Relaxed structures: Ni3Ga with Ag on 4 of 15 Ni sites and Sb on 2 of 5 Ga sites

The cell and atoms relaxed within their starting symmetry. The learned potential PET-MAD chose the sites of any additives.

The crystal (Ag4Ga3Ni11Sb2), relaxed in r2SCAN:
{"group": "Cm", "cell": {"a": 15.21, "b": 5.344, "c": 6.612, "beta": 100.4}, "sites": [["Ag", "2a", 0.2135, 0.5, 0.787], ["Ag", "2a", 0.3857, 0.5, 0.6132], ["Ag", "4b", 0.0478, 0.2477, 0.7094], ["Ga", "2a", 0.0024, 0, 0.0438], ["Ga", "2a", 0.2226, 0, 0.8082], ["Ga", "2a", 0.3797, 0, 0.5907], ["Ni", "2a", 0.0027, 0.5, 0.0159], ["Ni", "2a", 0.0935, 0, 0.3806], ["Ni", "2a", 0.3013, 0, 0.1992], ["Ni", "4b", 0.1534, 0.2307, 0.0837], ["Ni", "4b", 0.2374, 0.2291, 0.4713], ["Ni", "4b", 0.3653, 0.2335, 0.9281], ["Ni", "4b", 0.4465, 0.2412, 0.311], ["Sb", "2a", 0.0972, 0.5, 0.3575], ["Sb", "2a", 0.3007, 0.5, 0.1968]]}
